Relaxed structures: I4/mmm Na2HgO2(001) on P-3m1 La2O3(0001)

6 cells of Na2HgO2(001) on 5 of La2O3(0001), with [100] along [1-100]; the film is strained by +1.5% and −2.4% in the plane and +0.3% along its normal. The learned potential PET-MAD placed the film on the substrate, for up to three pairs of terminations. DFT then relaxed up to 6 Å on each side of the interface, with the rest of the substrate held and the rest of the film rigid, and the same atoms of each slab alone.

The interface (18 Hg, 30 La, 36 Na and 81 O atoms), relaxed in r2SCAN+rVV10:
165
Lattice="0 6.7967 0 -9.8102 -3.3984 0 0 0 50.4" pbc="T T F"
O -5.888 -1.136 6.987
O -7.849 2.262 6.987
O -3.925 2.262 6.987
O -0.001 2.262 6.987
O -1.963 5.66 6.987
La -7.851 -2.271 7.615
La -5.889 1.127 7.615
La -1.965 1.127 7.615
La -3.927 4.525 7.615
La -0.003 4.525 7.615
O -9.808 -3.392 9.15
O -7.846 0.007 9.15
O -3.921 0.007 9.15
O -5.883 3.405 9.15
O -1.959 3.405 9.15
La -5.889 -1.135 10.644
La -7.851 2.263 10.644
La -3.927 2.263 10.644
La -0.003 2.263 10.644
La -1.965 5.662 10.644
O -7.846 -2.265 11.317
O -9.808 1.134 11.317
O -5.884 1.134 11.317
O -1.96 1.134 11.317
O -3.922 4.532 11.317
O -5.886 -1.133 13.083
O -7.848 2.266 13.083
O -3.924 2.266 13.083
O 0 2.266 13.083
O -1.962 5.664 13.083
La -7.848 -2.266 13.741
La -5.886 1.133 13.741
La -1.962 1.133 13.741
La -3.924 4.531 13.741
La 0 4.531 13.741
O -7.848 0 15.232
O -3.924 0 15.232
O 0 0 15.232
O -5.886 3.398 15.232
O -1.962 3.398 15.232
La -5.886 -1.133 16.723
La -7.848 2.266 16.723
La -3.924 2.266 16.723
La 0 2.266 16.723
La -1.962 5.664 16.723
O -7.848 -2.266 17.381
O -5.886 1.133 17.381
O -1.962 1.133 17.381
O -3.924 4.531 17.381
O 0 4.531 17.381
O -9.8 -1.125 19.16
O -5.887 -1.131 19.163
O -7.855 2.256 19.161
O -3.918 2.256 19.16
O -1.972 5.672 19.16
La -7.843 -2.27 19.825
La -5.887 1.137 19.809
La -1.939 1.14 19.824
La -3.931 4.526 19.824
La -0.025 4.538 19.824
O -5.885 3.34 21.248
O -9.767 3.393 21.273
O -2.007 3.396 21.272
O -7.863 0.016 21.354
O -3.909 0.016 21.351
La -7.875 2.285 22.701
La -3.902 2.286 22.702
La -2.025 5.706 22.848
La -9.751 -1.091 22.857
La -5.888 -1.077 22.915
O -7.815 -2.298 23.355
O -5.887 1.166 23.434
O -1.914 1.153 23.372
O -3.959 4.5 23.356
O -0.051 4.553 23.373
Na -7.563 -2.569 25.601
Na -7.454 0.853 25.589
Na -4.332 0.852 25.589
Na -1.089 0.859 25.585
Na -4.221 4.229 25.602
Na -0.891 4.259 25.584
O -9.192 -0.872 25.788
O -5.893 -0.893 25.781
O -2.594 -0.871 25.797
O -9.13 2.554 25.96
O -5.891 2.575 26.017
O -2.654 2.554 25.959
Hg -9.196 -0.868 27.787
Hg -5.899 -0.889 27.787
Hg -2.603 -0.867 27.795
Hg -9.143 2.556 27.931
Hg -2.655 2.556 27.93
Hg -5.899 2.571 27.978
O -9.175 -0.858 29.771
O -5.905 -0.862 29.769
O -2.636 -0.859 29.778
O -9.178 2.542 29.907
O -5.906 2.54 29.95
O -2.634 2.541 29.906
Na -7.545 -2.553 30.235
Na -7.542 0.837 30.226
Na -4.269 0.837 30.228
Na -1.002 0.841 30.225
Na -4.267 4.243 30.237
Na -0.998 4.24 30.224
Na -9.176 -0.857 32.167
Na -5.906 -0.857 32.167
Na -2.636 -0.857 32.167
Na -9.176 2.541 32.167
Na -5.906 2.541 32.167
Na -2.636 2.541 32.167
O -7.541 -2.556 32.543
O -7.541 0.842 32.543
O -4.271 0.842 32.543
O -1.001 0.842 32.543
O -4.271 4.24 32.543
O -1.001 4.24 32.543
Hg -7.541 -2.556 34.541
Hg -7.541 0.842 34.541
Hg -4.271 0.842 34.541
Hg -1.001 0.842 34.541
Hg -4.271 4.24 34.541
Hg -1.001 4.24 34.541
O -7.541 -2.556 36.538
O -7.541 0.842 36.538
O -4.271 0.842 36.538
O -1.001 0.842 36.538
O -4.271 4.241 36.538
O -1.001 4.241 36.538
Na -9.176 -0.857 36.914
Na -5.906 -0.857 36.914
Na -2.636 -0.857 36.914
Na -9.176 2.542 36.914
Na -5.906 2.542 36.914
Na -2.636 2.542 36.914
Na -7.541 -2.556 38.845
Na -7.541 0.842 38.845
Na -4.271 0.842 38.845
Na -1.001 0.842 38.845
Na -4.271 4.241 38.845
Na -1.001 4.241 38.845
O -9.177 -0.857 39.205
O -5.907 -0.857 39.205
O -2.637 -0.857 39.205
O -9.177 2.542 39.205
O -5.907 2.542 39.205
O -2.637 2.542 39.205
Hg -9.171 -0.857 41.188
Hg -5.901 -0.857 41.188
Hg -2.631 -0.857 41.188
Hg -9.171 2.542 41.188
Hg -5.901 2.542 41.188
Hg -2.631 2.542 41.188
O -9.164 -0.857 43.18
O -5.894 -0.857 43.18
O -2.624 -0.857 43.18
O -9.164 2.542 43.18
O -5.894 2.542 43.18
O -2.624 2.542 43.18
Na -7.532 -2.556 43.5
Na -7.532 0.843 43.5
Na -4.262 0.843 43.5
Na -0.992 0.843 43.5
Na -4.262 4.241 43.5
Na -0.992 4.241 43.5

The strained slab of I4/mmm Na2HgO2(001) alone (18 Hg, 36 Na and 36 O atoms), relaxed in r2SCAN+rVV10:
90
Lattice="0 6.7967 0 -9.8102 -3.3984 0 0 0 32" pbc="T T F"
Na -7.538 -2.555 7.026
Na -7.538 0.844 7.026
Na -4.268 0.843 7.026
Na -0.998 0.844 7.026
Na -4.268 4.242 7.026
Na -0.998 4.242 7.026
O -9.173 -0.856 7.356
O -5.903 -0.856 7.356
O -2.632 -0.856 7.356
O -9.173 2.543 7.356
O -5.903 2.543 7.356
O -2.632 2.543 7.356
Hg -9.177 -0.856 9.338
Hg -5.907 -0.856 9.338
Hg -2.636 -0.856 9.338
Hg -9.177 2.542 9.338
Hg -5.907 2.542 9.338
Hg -2.636 2.542 9.338
O -9.181 -0.857 11.316
O -5.911 -0.857 11.316
O -2.641 -0.857 11.316
O -9.181 2.541 11.316
O -5.911 2.541 11.316
O -2.641 2.541 11.316
Na -7.546 -2.556 11.695
Na -7.546 0.842 11.695
Na -4.276 0.842 11.695
Na -1.006 0.842 11.695
Na -4.276 4.24 11.695
Na -1.006 4.24 11.695
Na -9.181 -0.857 13.626
Na -5.911 -0.857 13.626
Na -2.641 -0.857 13.626
Na -9.181 2.542 13.626
Na -5.911 2.542 13.626
Na -2.641 2.542 13.626
O -7.546 -2.556 14.002
O -7.546 0.842 14.002
O -4.276 0.842 14.002
O -1.006 0.842 14.002
O -4.276 4.241 14.002
O -1.006 4.241 14.002
Hg -7.546 -2.556 15.999
Hg -7.546 0.842 15.999
Hg -4.276 0.842 15.999
Hg -1.006 0.842 15.999
Hg -4.276 4.241 15.999
Hg -1.006 4.241 15.999
O -7.546 -2.556 17.996
O -7.546 0.842 17.996
O -4.276 0.842 17.996
O -1.006 0.842 17.996
O -4.276 4.241 17.996
O -1.006 4.241 17.996
Na -9.181 -0.857 18.372
Na -5.911 -0.857 18.372
Na -2.641 -0.857 18.372
Na -9.181 2.542 18.372
Na -5.911 2.542 18.372
Na -2.641 2.542 18.372
Na -7.546 -2.556 20.303
Na -7.546 0.842 20.303
Na -4.276 0.842 20.303
Na -1.006 0.842 20.303
Na -4.276 4.241 20.303
Na -1.006 4.241 20.303
O -9.182 -0.857 20.663
O -5.912 -0.857 20.663
O -2.642 -0.857 20.663
O -9.182 2.542 20.663
O -5.912 2.542 20.663
O -2.642 2.542 20.663
Hg -9.176 -0.856 22.646
Hg -5.906 -0.856 22.646
Hg -2.636 -0.856 22.646
Hg -9.176 2.542 22.646
Hg -5.906 2.542 22.646
Hg -2.636 2.542 22.646
O -9.169 -0.857 24.639
O -5.899 -0.857 24.639
O -2.629 -0.857 24.639
O -9.169 2.542 24.639
O -5.899 2.542 24.639
O -2.629 2.542 24.639
Na -7.537 -2.556 24.959
Na -7.537 0.843 24.959
Na -4.267 0.843 24.959
Na -0.997 0.843 24.959
Na -4.267 4.241 24.959
Na -0.997 4.241 24.959
